Relaxed structures from a DFT study of the aqueous cleavage of the Ge-H bond of Ge(GeH3)2(OH)-H (a cluster model of germanium) by OH⁻; 3 further explicit waters

They can include metastable forms and fragments. Learned potentials proposed many of the starting structures.

The reactants' complex (3 Ge, 15 H and 5 O atoms, charge -1, singlet), relaxed in B3LYP-D4 in a continuum of water:
23
pbc="F F F"
O 0.662 -0.733 -0.397
Ge -0.423 -0.852 1.015
Ge -0.263 1.205 2.333
Ge -2.72 -1.205 0.243
H 0.015 -2.063 1.89
O 1.478 -2.997 -1.405
O 2.594 0.975 -0.058
O 1.08 2.766 -1.6
O -0.504 0.568 -2.331
H 1.168 -2.123 -0.991
H 1.189 1.475 2.796
H -1.152 1.146 3.598
H -0.716 2.424 1.5
H -2.845 -2.483 -0.618
H -3.189 -0.015 -0.627
H -3.711 -1.336 1.423
H 2.272 -3.239 -0.907
H 2.598 1.202 0.884
H 1.852 0.282 -0.156
H 0.445 2.085 -1.918
H 1.68 2.244 -1.019
H -1.437 0.637 -2.078
H -0.073 0.034 -1.578

The products' complex (3 Ge, 15 H and 5 O atoms, charge -1, singlet), relaxed in B3LYP-D4 in a continuum of water:
23
pbc="F F F"
O 0.717 1.481 1.953
Ge 0.687 0.442 0.418
Ge 1.392 2.05 -1.289
Ge 2.189 -1.456 0.816
H 0.042 -1.206 -2.395
O -0.973 -0.104 0.179
O -2.285 1.177 -1.703
O -1.304 -2.709 0.128
O -2.615 0.17 2.224
H 0.477 0.954 2.731
H 2.712 2.743 -0.888
H 1.615 1.34 -2.639
H 0.314 3.139 -1.49
H 2.261 -2.375 -0.421
H 3.62 -0.964 1.129
H 1.699 -2.296 2.016
H -2.625 1.114 2.438
H -1.78 1.989 -1.861
H -1.767 0.697 -0.98
H -1.415 -2.967 1.054
H -1.165 -1.709 0.157
H -1.969 0.092 1.454
H 0.173 -1.601 -3.032

An intermediate (3 Ge, 15 H and 5 O atoms, charge -1, singlet), relaxed in B3LYP-D4 in a continuum of water:
23
pbc="F F F"
O 0.2 1.035 -1.433
Ge -0.029 0.102 0.465
Ge -1.572 1.863 1.144
Ge -0.895 -1.903 -0.621
H 1.493 0.315 0.576
O 0.041 -0.752 2.3
O 1.523 -2.956 2.085
O 1.845 -0.525 -2.818
O 1.142 3.472 -0.964
H -0.654 1.091 -1.888
H -2.499 2.278 -0.021
H -2.467 1.422 2.326
H -0.81 3.133 1.594
H -1.724 -1.566 -1.881
H -1.797 -2.722 0.333
H 0.256 -2.838 -1.069
H -0.849 -1.005 2.588
H 0.951 -2.135 2.167
H 1.432 -3.222 1.159
H 1.678 -1.417 -2.478
H 1.209 0.059 -2.304
H 0.77 2.557 -1.15
H 0.756 3.716 -0.11

An intermediate (3 Ge, 15 H and 5 O atoms, charge -1, singlet), relaxed in B3LYP-D4 in a continuum of water:
23
pbc="F F F"
O 0.603 0.983 0.836
Ge 0.534 -0.621 -0.023
Ge 0.779 -2.429 1.609
Ge 2.053 -0.467 -1.926
H -0.927 0.92 2.701
O -1.156 -0.714 -0.73
O -2.721 -0.262 1.488
O -1.43 1.447 -2.45
O 0.195 3.081 -0.815
H -0.034 0.978 1.651
H -0.522 -2.605 2.414
H 1.096 -3.749 0.876
H 1.936 -2.108 2.575
H 1.595 -1.437 -3.03
H 2.065 0.971 -2.476
H 3.475 -0.85 -1.475
H -1.808 -0.618 0.011
H -2.894 -1.07 1.994
H -1.995 0.219 2.019
H -1.395 0.646 -1.877
H -0.874 2.092 -1.961
H 1.052 3.258 -1.231
H 0.371 2.335 -0.18
